Relaxed point defects in LiSiAlTeSe3 (P1)

Each is one defect in a periodic cell, named by the atoms that it adds and removes. Nearby atoms may have rearranged, and its site needn't be the most stable one. Unless it was free, the lattice is the bulk crystal's, which may come from another functional.

Li in place of one Te atom (Al7Li8Se21Si7Te6, charge +3), relaxed in r2SCAN+rVV10:
49
Lattice="-3.2356 -8.6543 5.1997 -9.0604 2.963 5.1916 -5.6817 0.0285 -10.2898" pbc="T T T"
Se -7.088 -4.269 -6.519
Se -10.313 -1.325 -6.219
Si -5.599 0.283 -5.138
Li -8.835 -3.006 -4.882
Si -11.584 -0.008 -4.902
Se -10.211 1.426 -3.774
Te -6.966 -1.259 -3.738
Se -10.774 -4.064 -3.497
Te -13.268 -1.345 -3.355
Al -14.981 0.458 -2.486
Al -8.608 0.24 -2.401
Al -2.968 0.262 -2.405
Al -9.623 -4.982 -1.607
Se -10.077 -7.28 -1.539
Se -7.49 -3.975 -1.352
Se -4.299 -1.476 -1.347
Se -13.388 1.89 -1.338
Se -10.021 -1.285 -1.235
Li -12.284 -6.258 -0.665
Si -14.165 -2.158 -0.685
Se -14.221 -4.39 -0.432
Li -11.767 0.263 -0.092
Li -6.02 -5.677 -0.029
Si -2.972 -2.773 -0.002
Li -5.954 0.002 0.011
Si -8.665 -2.588 0.073
Te -10.257 -4.22 1.157
Se -13.407 -1.192 1.215
Se -1.742 -1.307 1.277
Se -7.632 -7.013 1.428
Te -4.3 -4.254 1.53
Se -7.535 -1.324 1.558
Te -10.212 1.724 1.584
Li -15.015 -5.364 2.251
Al -11.954 -2.64 2.514
Al -6.078 -2.801 2.793
Se -13.322 -4.151 3.854
Se -10.641 -1.141 3.88
Se -10.604 -6.76 3.998
Se -7.536 -4.315 3.983
Se -4.859 -6.82 4.081
Se -7.389 1.162 4.106
Li -9.354 2.7 4.712
Li -9.274 -2.891 5.23
Si -12.035 -5.51 5.277
Si -6.239 -5.555 5.412
Se -10.846 -4.211 6.759
Te -7.589 -7.1 6.874
Al -9.481 -5.728 8.013

Li in place of one Te atom (Al7Li8Se21Si7Te6, charge -1), relaxed in r2SCAN+rVV10:
49
Lattice="-3.2356 -8.6543 5.1997 -9.0604 2.963 5.1916 -5.6817 0.0285 -10.2898" pbc="T T T"
Se -4.437 -1.097 -6.468
Se -10.459 -1.039 -6.351
Se -7.07 -4.444 -6.249
Li -8.897 -2.948 -5.176
Si -5.782 0.189 -5.074
Si -11.766 0.324 -5.044
Li -8.967 -8.355 -4.747
Se -10.418 -4.378 -3.675
Se -10.375 1.62 -3.741
Te -7.116 -1.35 -3.616
Te -13.093 -1.218 -3.598
Al -8.772 -6.052 -2.686
Al -2.911 0.112 -2.452
Al -8.879 0.198 -2.472
Al -14.913 0.153 -2.292
Se -13.394 -3.917 -1.433
Se -7.613 -4.177 -1.33
Se -4.232 -1.509 -1.262
Se -10.2 -1.429 -1.311
Se -10.383 -7.2 -1.118
Li -12.031 -5.592 -0.086
Li -6.02 0.003 -0.146
Li -11.963 0.059 -0.127
Si -8.832 -2.764 -0.017
Li -6.113 -5.652 0.068
Si -2.886 -2.728 0.131
Si -14.781 -2.962 0.277
Se -7.583 -1.366 1.35
Se -13.462 -1.295 1.376
Te -10.246 1.598 1.437
Se -7.663 -7.176 1.48
Te -10.28 -4.137 1.51
Se -1.64 -1.414 1.525
Te -4.31 -4.19 1.595
Li -15.455 -4.815 2.161
Al -6.11 -2.664 2.726
Al -11.981 -2.544 2.7
Se -10.775 -6.852 3.911
Se -7.414 -4.31 3.91
Se -13.4 -4.117 3.934
Se -4.766 -6.995 3.959
Se -10.596 -1.079 4.016
Se -7.39 1.774 4.084
Si -12.093 -5.53 5.24
Li -9.136 -2.852 5.189
Si -6.076 -5.607 5.262
Te -7.568 -7.119 6.615
Se -10.801 -4.207 6.594
Al -9.19 -5.508 7.877

Li in place of one Te atom (Al7Li8Se21Si7Te6, charge +2, atomic moments summing to 0.5 μB), loosely relaxed in r2SCAN+rVV10:
49
Lattice="-3.2356 -8.6543 5.1997 -9.0604 2.963 5.1916 -5.6817 0.0285 -10.2898" pbc="T T T"
Se -7.101 -4.245 -6.446
Se -10.283 -1.282 -6.3
Si -5.615 0.272 -5.128
Si -11.633 0.01 -5.002
Li -8.808 -2.951 -4.942
Se -10.207 1.41 -3.839
Te -6.964 -1.264 -3.7
Se -10.68 -4.083 -3.533
Te -13.091 -1.323 -3.341
Al -14.927 0.354 -2.483
Al -8.659 0.23 -2.422
Al -2.948 0.267 -2.413
Al -9.625 -4.999 -1.589
Se -10.117 -7.29 -1.515
Se -7.496 -3.982 -1.34
Se -4.266 -1.445 -1.314
Se -13.401 1.871 -1.307
Se -10.043 -1.288 -1.209
Li -12.368 -6.208 -0.695
Si -14.157 -2.191 -0.634
Se -14.423 -4.437 -0.312
Li -6.019 -5.694 -0.059
Si -2.929 -2.771 -0.005
Li -5.951 0.032 0.014
Li -11.892 0.158 -0.008
Si -8.67 -2.588 0.077
Te -10.289 -4.203 1.147
Se -1.664 -1.349 1.278
Se -7.625 -7.018 1.423
Se -13.543 -1.246 1.382
Te -4.301 -4.259 1.478
Se -7.519 -1.326 1.544
Te -10.228 1.719 1.554
Li -15.007 -5.426 2.247
Al -11.988 -2.63 2.54
Al -6.034 -2.788 2.765
Se -13.326 -4.185 3.851
Se -10.622 -1.157 3.88
Se -10.632 -6.782 3.98
Se -7.5 -4.28 3.973
Se -7.411 1.177 3.968
Se -4.841 -6.821 4.07
Li -9.3 2.716 4.732
Si -12.03 -5.512 5.272
Li -9.171 -2.796 5.3
Si -6.206 -5.531 5.396
Se -10.843 -4.172 6.711
Te -7.588 -7.033 6.861
Al -9.504 -5.668 8.019

Li in place of one Al atom (Al6Li8Se21Si7Te7, charge -1, atomic moments summing to 0.6 μB), relaxed in r2SCAN+rVV10:
49
Lattice="-3.2356 -8.6543 5.1997 -9.0604 2.963 5.1916 -5.6817 0.0285 -10.2898" pbc="T T T"
Se -7.157 -4.355 -6.497
Se -10.377 -1.149 -6.36
Se -4.394 -1.147 -6.39
Li -8.831 -2.882 -5.203
Si -5.703 0.183 -5.06
Si -11.685 0.202 -5.045
Te -7.185 -7.084 -3.663
Se -10.437 -4.225 -3.692
Se -10.389 1.533 -3.705
Te -13.11 -1.254 -3.592
Te -7.114 -1.329 -3.647
Al -8.921 -5.601 -2.416
Al -2.926 0.143 -2.43
Al -8.877 0.16 -2.422
Al -14.875 0.28 -2.39
Se -10.278 -7.169 -1.185
Se -7.523 -4.069 -1.211
Se -13.547 -3.981 -1.173
Se -10.19 -1.475 -1.234
Se -4.253 -1.431 -1.217
Se -7.489 1.677 -1.188
Li -5.973 -5.874 -0.084
Li -11.996 -0.03 -0.032
Li -5.973 0.007 0.017
Li -12.016 -5.65 0.08
Si -8.856 -2.76 0.132
Si -2.831 -2.693 0.089
Si -14.838 -2.562 0.127
Se -13.592 -1.272 1.411
Se -7.649 -7.127 1.478
Te -4.301 -4.22 1.46
Se -7.574 -1.375 1.451
Se -1.661 -1.306 1.507
Te -10.282 -4.159 1.611
Te -10.252 1.532 1.567
Al -6.055 -2.737 2.703
Li -12.184 -2.556 2.969
Se -4.755 -6.954 3.945
Se -13.42 -4.505 3.939
Se -7.392 -4.317 3.937
Se -7.325 1.471 3.888
Se -10.566 -0.941 3.967
Li -9.217 -2.798 5.104
Li -9.084 2.921 5.164
Si -12.077 -5.618 5.296
Si -6.05 -5.601 5.273
Se -10.774 -4.252 6.612
Te -7.47 -7.077 6.713
Al -9.232 -5.55 7.91

Li in place of one Si atom (Al7Li8Se21Si6Te7, charge -2, atomic moments summing to 0.6 μB), relaxed in r2SCAN+rVV10:
49
Lattice="-3.2356 -8.6543 5.1997 -9.0604 2.963 5.1916 -5.6817 0.0285 -10.2898" pbc="T T T"
Se -7.268 -4.213 -6.456
Se -4.495 -1.108 -6.405
Se -10.38 -1.155 -6.303
Li -8.842 -2.881 -5.145
Si -11.721 0.192 -5
Si -5.774 0.207 -5.02
Se -10.469 -4.302 -3.7
Se -10.42 1.536 -3.662
Te -7.117 -1.331 -3.562
Te -13.119 -1.23 -3.493
Te -7.257 -7.199 -3.403
Al -2.852 0.199 -2.513
Al -8.915 0.174 -2.398
Al -15.017 0.254 -2.365
Al -9.063 -5.697 -2.345
Se -4.164 -1.414 -1.333
Se -13.42 -4.159 -1.243
Se -7.671 -4.044 -1.242
Se -10.261 -1.403 -1.186
Se -10.445 -7.186 -1.055
Li -6.062 -5.784 -0.263
Li -5.982 -0.057 -0.153
Li -14.721 -2.59 0.016
Si -8.907 -2.698 0.128
Si -2.847 -2.668 0.057
Li -12.114 -0.015 0.096
Li -12.089 -5.625 0.152
Se -1.574 -1.277 1.329
Se -7.619 -7.095 1.413
Te -4.373 -4.165 1.371
Se -7.555 -1.348 1.409
Te -10.224 1.595 1.468
Te -10.265 -4.128 1.632
Se -13.564 -1.27 1.677
Al -6.056 -2.708 2.715
Al -12.008 -2.515 2.777
Se -4.7 -6.889 3.858
Se -7.399 -4.305 3.925
Se -7.308 1.43 3.882
Se -10.717 -6.945 3.958
Se -13.248 -4.268 3.951
Se -10.54 -1.111 4.078
Si -6.06 -5.643 5.228
Si -11.978 -5.574 5.305
Li -9.107 -2.869 5.311
Te -7.485 -7.211 6.548
Se -10.687 -4.309 6.688
Al -9.077 -5.652 7.937
Li -12.213 -5.634 10.293

Al in place of one Se atom (Al8Li7Se20Si7Te7, charge +1), loosely relaxed in r2SCAN+rVV10:
49
Lattice="-3.2356 -8.6543 5.1997 -9.0604 2.963 5.1916 -5.6817 0.0285 -10.2898" pbc="T T T"
Li -5.676 0.028 -10.113
Se -7.457 -1.05 -8.535
Se -7.073 -4.371 -6.357
Se -10.441 -1.113 -6.39
Li -8.834 -2.854 -5.234
Si -11.836 0.226 -5.218
Si -5.675 0.167 -5.083
Se -10.372 -4.197 -3.695
Te -7.114 -1.326 -3.666
Se -10.64 1.354 -3.615
Te -7.085 -7.064 -3.537
Al -8.864 -5.541 -2.376
Al -8.967 0.044 -2.423
Al -2.958 0.208 -2.365
Al -15.014 0.341 -2.383
Se -10.221 -7.116 -1.157
Se -7.506 -3.973 -1.155
Se -13.373 -3.852 -1.152
Se -10.307 -1.527 -1.193
Se -7.572 1.58 -1.162
Se -13.441 1.73 -1.219
Se -4.35 -1.285 -1.149
Li -5.945 -5.745 -0.043
Li -12.018 -0.02 0.03
Li -12.183 -5.822 0.099
Si -8.927 -2.774 0.159
Si -14.738 -2.608 0.215
Si -2.809 -2.378 0.164
Li -6.053 0.059 0.196
Se -7.583 -7.136 1.399
Te -4.143 -4.139 1.427
Te -10.272 -4.353 1.581
Se -7.717 -1.421 1.591
Se -13.467 -1.328 1.648
Te -10.359 1.469 1.651
Al -5.993 -2.764 2.637
Al -11.843 -2.69 2.853
Se -7.178 -4.484 3.793
Se -7.276 1.729 3.817
Al -10.336 -0.71 3.942
Se -4.613 -7.031 3.964
Se -13.295 -4.373 4.017
Li -9.399 -3.676 4.435
Si -5.885 -5.641 5.266
Si -12.029 -5.693 5.385
Te -8.219 -1.166 5.889
Se -10.733 -4.207 6.553
Te -7.424 -6.983 6.714
Al -9.079 -5.364 7.878

Al in place of one Se atom (Al8Li7Se20Si7Te7, charge +3), loosely relaxed in r2SCAN+rVV10:
49
Lattice="-3.2356 -8.6543 5.1997 -9.0604 2.963 5.1916 -5.6817 0.0285 -10.2898" pbc="T T T"
Se -7.35 -1.144 -8.73
Se -7.169 -4.348 -6.474
Se -10.304 -1.068 -6.432
Li -8.839 -2.866 -5.166
Si -11.696 0.117 -5.101
Si -5.706 0.143 -5.027
Li -8.918 -8.46 -4.847
Te -13.668 -1.246 -4.246
Se -10.443 -4.164 -3.643
Te -7.095 -1.385 -3.59
Se -10.577 1.364 -3.573
Te -7.172 -6.967 -3.466
Al -8.941 0.021 -2.389
Al -14.947 0.331 -2.392
Al -2.908 0.276 -2.38
Al -8.979 -5.479 -2.254
Se -4.15 -1.424 -1.298
Se -7.518 1.583 -1.212
Se -13.446 1.736 -1.167
Se -10.281 -7.185 -1.141
Se -13.543 -3.952 -1.105
Se -10.395 -1.457 -1.141
Se -7.641 -3.909 -0.97
Si -2.535 -2.536 -0.094
Li -6.03 -5.701 0.047
Li -5.944 -0.036 0.032
Li -12.153 -5.924 0.084
Si -14.919 -2.578 0.142
Li -12.064 0.007 0.099
Si -9.073 -2.652 0.265
Te -4.06 -4.133 1.254
Se -7.649 -7.121 1.458
Se -13.619 -1.33 1.612
Te -10.307 1.521 1.611
Se -7.784 -1.327 1.738
Te -10.334 -4.243 1.804
Al -12.634 -3.298 2.416
Al -5.866 -2.72 2.599
Se -7.104 -4.421 3.724
Al -9.293 0.05 3.787
Se -4.58 -6.954 3.954
Se -7.324 1.646 4.007
Se -13.613 -4.638 4.094
Li -9.286 -3.615 4.562
Si -12.007 -5.74 5.326
Si -5.892 -5.605 5.257
Se -10.815 -4.196 6.522
Te -7.458 -7.014 6.656
Al -9.181 -5.427 7.781

Al in place of one Se atom (Al8Li7Se20Si7Te7, charge +5), loosely relaxed in r2SCAN+rVV10:
49
Lattice="-3.2356 -8.6543 5.1997 -9.0604 2.963 5.1916 -5.6817 0.0285 -10.2898" pbc="T T T"
Se -7.383 -1.042 -8.707
Se -7.163 -4.343 -6.498
Se -10.324 -1.106 -6.358
Li -8.801 -2.892 -5.138
Si -5.66 0.08 -5.063
Si -11.644 0.196 -5.075
Li -8.841 -8.467 -4.933
Te -6.991 -6.993 -3.556
Se -10.358 -4.222 -3.635
Te -7.07 -1.404 -3.619
Se -10.5 1.441 -3.59
Al -8.862 0.067 -2.437
Al -14.989 0.332 -2.395
Al -8.839 -5.537 -2.301
Al -2.957 0.218 -2.233
Se -13.402 1.71 -1.263
Se -10.163 -7.216 -1.197
Se -13.38 -3.735 -1.245
Se -4.353 -1.499 -1.21
Se -10.332 -1.422 -1.222
Se -7.531 1.658 -1.149
Se -7.582 -3.925 -0.993
Li -12.138 -5.906 -0.162
Li -12.056 -0.068 0.02
Li -6.113 -5.731 0.127
Si -14.814 -2.507 0.074
Li -5.962 0.125 0.087
Si -9.122 -2.726 0.16
Si -3.271 -2.228 0.568
Se -7.632 -7.234 1.511
Te -4.205 -4.225 1.593
Se -7.601 -1.416 1.555
Se -13.577 -1.316 1.621
Te -10.441 -4.274 1.686
Te -10.356 1.412 1.728
Al -12.811 -3.421 2.38
Al -6.006 -2.778 2.88
Al -8.554 0.111 3.237
Se -7.245 -4.473 3.92
Se -4.611 -6.976 3.979
Se -7.076 1.841 3.972
Se -13.688 -4.658 4.224
Li -9.631 -4.118 4.366
Si -5.895 -5.645 5.342
Si -12.062 -5.741 5.424
Te -8.191 -1.056 5.739
Se -10.873 -4.161 6.572
Te -7.428 -7.005 6.782
Al -9.043 -5.221 7.713

Al in place of one Se atom (Al8Li7Se20Si7Te7, charge -1), relaxed in r2SCAN+rVV10:
49
Lattice="-3.2356 -8.6543 5.1997 -9.0604 2.963 5.1916 -5.6817 0.0285 -10.2898" pbc="T T T"
Se -7.126 -4.308 -6.4
Se -10.382 -1.241 -6.371
Si -5.581 0.244 -5.152
Li -8.78 -2.832 -5.066
Si -11.634 0.15 -5.053
Se -10.243 1.457 -3.771
Te -7.174 -7.084 -3.663
Se -10.463 -4.235 -3.669
Te -13.087 -1.273 -3.597
Te -6.85 -1.277 -3.578
Al -14.892 0.268 -2.462
Al -8.928 -5.593 -2.43
Al -8.723 0.16 -2.393
Al -3.094 0.219 -2.435
Se -10.248 -7.275 -1.326
Se -7.55 -3.984 -1.272
Se -13.423 1.767 -1.278
Se -13.541 -3.981 -1.204
Se -10.145 -1.402 -1.238
Al -4.769 -1.04 -0.96
Li -12.039 -5.816 -0.183
Li -5.921 -5.689 -0.209
Li -0.111 -0.072 -0.062
Si -3.141 -2.742 -0.044
Li -11.889 0.102 -0.033
Si -8.898 -2.76 0.128
Si -14.829 -2.615 0.118
Li -6.484 0.232 0.604
Se -7.52 -6.972 1.198
Te -10.355 -4.321 1.419
Se -1.707 -1.466 1.356
Se -13.47 -1.322 1.442
Te -4.329 -4.348 1.558
Te -10.276 1.689 1.565
Se -7.832 -1.523 1.726
Al -6.1 -2.866 2.732
Al -11.98 -2.737 2.712
Se -13.363 -4.333 3.856
Se -7.302 1.436 3.914
Se -4.764 -6.941 3.952
Se -7.456 -4.397 4.005
Se -10.71 -1.183 3.956
Se -10.662 -6.91 4.058
Li -9.159 -2.836 5.159
Si -12.067 -5.563 5.288
Si -6.047 -5.643 5.287
Se -10.75 -4.224 6.628
Te -7.442 -7.108 6.794
Al -9.242 -5.576 7.907

Al in place of one Se atom (Al8Li7Se20Si7Te7, charge -3), loosely relaxed in r2SCAN+rVV10:
49
Lattice="-3.2356 -8.6543 5.1997 -9.0604 2.963 5.1916 -5.6817 0.0285 -10.2898" pbc="T T T"
Se -7.014 -4.413 -6.516
Se -10.418 -1.168 -6.403
Li -8.833 -3.011 -5.434
Si -5.662 0.256 -5.154
Li -8.911 -8.574 -5.079
Si -11.675 0.196 -5.061
Se -10.447 -4.272 -3.805
Te -7.166 -1.264 -3.826
Se -10.335 1.582 -3.815
Te -7.047 -6.975 -3.728
Te -12.978 -1.235 -3.507
Se -4.492 -3.682 -2.745
Al -8.851 -5.569 -2.534
Al -3.126 0.075 -2.465
Al -8.865 0.212 -2.497
Al -14.827 0.262 -2.368
Se -13.526 -4.229 -1.444
Se -10.225 -7.149 -1.342
Se -7.641 -3.933 -1.225
Al -4.574 -1.645 -1.244
Se -10.238 -1.295 -1.217
Se -13.397 1.749 -1.128
Li -12.008 -5.718 -0.148
Li -5.94 -5.631 -0.149
Si -14.405 -2.519 0.038
Li -6.286 -0.071 0.023
Si -8.972 -2.652 0.12
Si -2.856 -2.689 0.124
Li -12.22 -0.088 0.346
Se -7.611 -7.007 1.282
Te -10.573 -3.988 1.472
Se -1.554 -1.336 1.525
Te -10.299 1.629 1.482
Te -4.273 -4.275 1.65
Se -7.757 -1.39 1.597
Al -6.113 -2.779 2.677
Al -11.963 -2.354 3.053
Se -4.815 -7.026 3.88
Se -10.684 -6.927 3.883
Se -7.466 -4.339 3.947
Se -13.281 -4.224 3.91
Se -7.401 1.382 3.908
Se -10.368 -1.226 4.354
Si -6.078 -5.683 5.191
Si -12.06 -5.639 5.232
Li -8.998 -2.99 5.483
Te -7.502 -7.28 6.527
Se -10.76 -4.381 6.63
Al -9.244 -5.799 7.81

Al in place of one Se atom (Al8Li7Se20Si7Te7, charge +2, atomic moments summing to 0.4 μB), loosely relaxed in r2SCAN+rVV10:
49
Lattice="-3.2356 -8.6543 5.1997 -9.0604 2.963 5.1916 -5.6817 0.0285 -10.2898" pbc="T T T"
Se -7.382 -1.108 -8.61
Se -7.177 -4.33 -6.428
Se -10.353 -1.087 -6.387
Se -4.367 -1.194 -6.325
Li -8.87 -2.849 -5.14
Si -11.749 0.117 -5.066
Si -5.695 0.166 -5.013
Li -8.976 -8.532 -4.897
Te -13.577 -1.255 -3.997
Se -10.471 -4.192 -3.634
Te -7.095 -1.353 -3.584
Se -10.56 1.407 -3.608
Te -7.197 -7.031 -3.518
Al -8.94 0.071 -2.409
Al -2.92 0.242 -2.382
Al -8.986 -5.539 -2.309
Al -14.939 0.358 -2.341
Se -4.16 -1.435 -1.265
Se -10.332 -1.469 -1.182
Se -7.528 1.645 -1.241
Se -10.289 -7.174 -1.114
Se -13.576 -3.997 -1.119
Se -7.596 -3.996 -1.093
Li -5.935 -0.017 -0.058
Si -2.565 -2.507 0.025
Li -12.136 -5.883 0.09
Li -6.008 -5.698 0.058
Si -14.927 -2.612 0.137
Li -12.014 0.005 0.067
Si -8.932 -2.661 0.163
Te -4.051 -4.166 1.321
Se -7.643 -7.107 1.48
Se -7.565 -1.362 1.492
Se -13.598 -1.349 1.569
Te -10.3 1.539 1.6
Te -10.233 -4.203 1.748
Al -12.508 -3.249 2.395
Al -5.869 -2.745 2.586
Se -7.186 -4.36 3.782
Al -9.478 -0.194 3.807
Se -4.645 -6.946 3.967
Se -7.418 1.54 3.983
Se -13.571 -4.55 4.052
Li -9.312 -3.321 4.59
Si -12.025 -5.704 5.317
Si -5.966 -5.596 5.264
Se -10.79 -4.203 6.523
Te -7.488 -7.036 6.671
Al -9.251 -5.511 7.829

Al in place of one Se atom (Al8Li7Se20Si7Te7, charge +4, atomic moments summing to 0.6 μB), relaxed in r2SCAN+rVV10:
49
Lattice="-3.2356 -8.6543 5.1997 -9.0604 2.963 5.1916 -5.6817 0.0285 -10.2898" pbc="T T T"
Se -7.339 -1.123 -8.724
Se -7.24 -4.26 -6.501
Se -10.25 -1.059 -6.399
Li -8.85 -2.842 -5.065
Si -11.668 0.114 -5.066
Si -5.725 0.11 -5.01
Li -8.915 -8.457 -4.898
Te -13.65 -1.233 -4.225
Se -10.464 -4.175 -3.603
Se -10.558 1.405 -3.582
Te -7.196 -6.981 -3.498
Te -7.09 -1.398 -3.538
Al -8.935 0.042 -2.394
Al -14.917 0.361 -2.395
Al -2.909 0.235 -2.349
Al -8.965 -5.488 -2.239
Se -4.127 -1.521 -1.251
Se -13.577 -3.897 -1.159
Se -10.353 -1.478 -1.15
Se -7.511 1.589 -1.2
Se -13.423 1.753 -1.157
Se -10.269 -7.181 -1.116
Se -7.588 -3.923 -0.943
Si -2.384 -2.521 -0.123
Li -12.158 -5.884 0.045
Li -5.938 -0.049 0.017
Li -6.116 -5.876 0.056
Si -14.993 -2.579 0.087
Li -12.06 -0.022 0.069
Si -9.051 -2.668 0.272
Te -4.136 -4.075 1.14
Se -7.694 -7.181 1.537
Se -13.668 -1.332 1.543
Te -10.304 1.517 1.605
Se -7.752 -1.306 1.725
Te -10.342 -4.216 1.813
Al -12.654 -3.282 2.381
Al -5.921 -2.667 2.736
Al -9.174 0.044 3.714
Se -7.122 -4.423 3.754
Se -4.589 -6.927 3.922
Se -7.279 1.635 4.01
Se -13.617 -4.62 4.077
Li -9.34 -3.657 4.531
Si -12.009 -5.728 5.313
Si -5.902 -5.614 5.283
Se -10.835 -4.182 6.521
Te -7.464 -7.029 6.663
Al -9.188 -5.419 7.761

Al in place of one Se atom (Al8Li7Se20Si7Te7, charge -2, atomic moments summing to 0.3 μB), relaxed in r2SCAN+rVV10:
49
Lattice="-3.2356 -8.6543 5.1997 -9.0604 2.963 5.1916 -5.6817 0.0285 -10.2898" pbc="T T T"
Se -7.226 -1.311 -8.752
Se -7.046 -4.401 -6.508
Se -10.403 -1.165 -6.368
Se -4.348 -1.195 -6.296
Li -8.821 -2.99 -5.339
Li -8.888 -8.585 -5.083
Si -5.69 0.265 -5.144
Si -11.686 0.199 -5.045
Se -10.481 -4.285 -3.784
Se -10.356 1.599 -3.809
Te -7.044 -6.97 -3.73
Te -7.136 -1.239 -3.723
Te -12.988 -1.229 -3.487
Se -4.486 -3.72 -2.786
Al -8.875 -5.593 -2.546
Al -8.912 0.231 -2.477
Al -3.099 0.197 -2.548
Al -14.823 0.262 -2.336
Se -13.536 -4.242 -1.464
Al -4.273 -1.732 -1.393
Se -10.259 -7.156 -1.332
Se -7.672 -3.949 -1.241
Se -10.265 -1.309 -1.219
Li -5.97 -5.608 -0.172
Li -12.014 -5.695 -0.126
Li -6.184 -0.047 -0.143
Si -14.423 -2.527 -0.003
Si -8.969 -2.642 0.105
Si -2.784 -2.761 0.205
Li -12.24 -0.144 0.278
Se -7.655 -6.956 1.284
Te -10.534 -3.981 1.496
Se -7.646 -1.367 1.478
Te -10.336 1.621 1.477
Te -4.3 -4.265 1.646
Al -6.113 -2.755 2.718
Al -11.961 -2.393 3.066
Se -4.815 -7.016 3.887
Se -10.741 -6.893 3.901
Se -7.483 -4.334 3.937
Se -13.314 -4.224 3.934
Se -7.42 1.356 3.909
Se -10.357 -1.257 4.365
Si -6.103 -5.677 5.195
Si -12.088 -5.616 5.266
Li -9 -3.018 5.536
Te -7.526 -7.292 6.506
Se -10.795 -4.382 6.677
Al -9.27 -5.821 7.821

Al in place of one Te atom (Al8Li7Se21Si7Te6, charge +1), relaxed in r2SCAN+rVV10:
49
Lattice="-3.2356 -8.6543 5.1997 -9.0604 2.963 5.1916 -5.6817 0.0285 -10.2898" pbc="T T T"
Se -4.37 -1.037 -6.476
Se -7.004 -4.37 -6.373
Se -10.563 -0.884 -6.376
Se -12.875 2.343 -5.72
Li -8.892 -2.855 -5.311
Si -5.744 0.174 -5.073
Si -11.668 0.415 -4.856
Se -10.361 -4.337 -3.758
Te -7.108 -1.386 -3.668
Te -13.109 -1.144 -3.622
Se -10.244 1.624 -3.572
Al -8.937 -5.879 -2.526
Al -3.021 0.129 -2.46
Al -8.776 0.15 -2.37
Al -14.866 0.309 -2.362
Se -13.208 -3.837 -1.397
Se -7.594 -4.219 -1.288
Se -10.187 -1.471 -1.299
Se -10.374 -7.259 -1.193
Se -4.301 -1.517 -1.228
Li -11.937 0.041 -0.08
Li -11.995 -5.673 -0.017
Si -8.879 -2.809 0.029
Li -5.996 -0.006 -0.009
Si -14.614 -2.739 0.055
Li -6.063 -5.707 0.154
Si -2.974 -2.743 0.189
Al -16.265 -4.251 1.118
Se -7.631 -1.408 1.368
Se -1.661 -1.35 1.446
Se -7.741 -7.131 1.508
Se -13.502 -1.313 1.477
Te -10.235 1.607 1.541
Te -10.284 -4.205 1.561
Te -4.335 -4.17 1.726
Al -11.995 -2.636 2.771
Al -6.178 -2.649 2.799
Se -4.822 -7.034 3.978
Se -10.701 -6.876 4.034
Se -7.455 -4.319 3.971
Se -13.395 -4.188 4
Se -10.671 -1.083 4.061
Li -9.689 2.1 4.345
Li -9.169 -2.817 5.192
Si -6.1 -5.627 5.28
Si -12.051 -5.531 5.308
Te -7.545 -7.091 6.736
Se -10.798 -4.154 6.662
Al -9.106 -5.344 7.887

Al in place of one Te atom (Al8Li7Se21Si7Te6, charge +3), loosely relaxed in r2SCAN+rVV10:
49
Lattice="-3.2356 -8.6543 5.1997 -9.0604 2.963 5.1916 -5.6817 0.0285 -10.2898" pbc="T T T"
Se -10.555 -0.998 -6.441
Se -7.058 -4.592 -6.188
Se -12.894 2.176 -5.652
Li -8.855 -2.853 -5.399
Si -5.578 0.301 -5.227
Si -11.755 0.231 -4.98
Te -7.038 -1.253 -3.896
Se -10.551 -4.082 -3.837
Se -10.169 1.54 -3.824
Te -13.077 -1.291 -3.549
Al -8.634 0.208 -2.393
Al -2.987 0.163 -2.437
Al -14.888 0.085 -2.299
Al -9.337 -5.091 -2.115
Se -10.12 -7.214 -1.563
Se -13.331 1.939 -1.486
Se -13.366 -3.922 -1.272
Se -7.497 -3.907 -1.292
Se -10.12 -1.326 -1.324
Se -4.292 -1.482 -1.211
Li -11.946 -5.838 -0.33
Li -0.646 -0.402 -0.263
Li -11.938 0.07 -0.056
Li -6.071 -5.676 -0.013
Li -5.97 0.016 0.041
Si -8.853 -2.605 0.09
Si -3.019 -2.822 0.166
Si -14.669 -2.91 0.33
Se -7.649 -7.063 1.423
Te -10.309 -4.169 1.398
Se -13.562 -1.32 1.536
Se -7.644 -1.291 1.486
Te -4.416 -4.271 1.643
Se -1.762 -1.56 1.635
Te -10.247 1.579 1.594
Al -15.022 -5.205 1.681
Al -11.994 -2.641 2.734
Al -6.22 -2.734 2.76
Se -13.469 -4.286 3.849
Se -7.584 -4.334 3.93
Se -4.871 -6.927 4.025
Se -10.635 -6.806 3.99
Se -10.677 -1.138 4.053
Si -12.096 -5.625 5.301
Si -6.233 -5.579 5.288
Li -9.229 -2.865 5.251
Se -10.936 -4.179 6.672
Te -7.572 -7.061 6.815
Al -9.263 -5.399 7.918

Al in place of one Te atom (Al8Li7Se21Si7Te6, charge -1), relaxed in r2SCAN+rVV10:
49
Lattice="-3.2356 -8.6543 5.1997 -9.0604 2.963 5.1916 -5.6817 0.0285 -10.2898" pbc="T T T"
Se -4.425 -0.994 -6.473
Se -7.051 -4.314 -6.367
Se -10.292 -1.187 -6.296
Li -8.816 -2.958 -5.091
Si -11.64 0.197 -5.064
Si -5.777 0.236 -5.066
Al -7.562 -7.229 -4.044
Se -10.416 1.584 -3.704
Se -10.45 -4.276 -3.635
Te -7.106 -1.3 -3.598
Te -13.077 -1.222 -3.582
Al -8.859 -5.735 -2.423
Al -8.894 0.212 -2.431
Al -2.958 0.189 -2.43
Al -14.849 0.29 -2.38
Se -4.262 -1.465 -1.252
Se -13.455 -3.973 -1.243
Se -7.584 -4.035 -1.207
Se -10.205 -1.391 -1.214
Se -10.391 -7.128 -1.103
Li -11.992 0.137 -0.104
Li -6.099 -5.712 0.011
Li -6.011 0.032 -0.042
Li -12.046 -5.622 0.08
Si -8.845 -2.681 0.122
Si -2.923 -2.721 0.123
Si -14.852 -2.77 0.227
Se -1.626 -1.361 1.414
Se -13.467 -1.287 1.416
Se -7.693 -7.105 1.489
Te -4.333 -4.218 1.547
Se -7.576 -1.326 1.481
Te -10.273 1.653 1.506
Te -10.262 -4.129 1.598
Al -6.06 -2.688 2.766
Al -12.013 -2.584 2.754
Se -7.253 1.324 3.75
Se -4.757 -6.95 3.947
Se -13.402 -4.196 3.925
Se -10.769 -6.866 3.977
Se -7.395 -4.303 3.952
Se -10.631 -1.085 4.024
Li -9.159 2.612 4.851
Li -9.138 -2.847 5.215
Si -6.042 -5.589 5.293
Si -12.08 -5.511 5.282
Te -7.508 -7.08 6.655
Se -10.775 -4.217 6.658
Al -9.197 -5.555 7.939
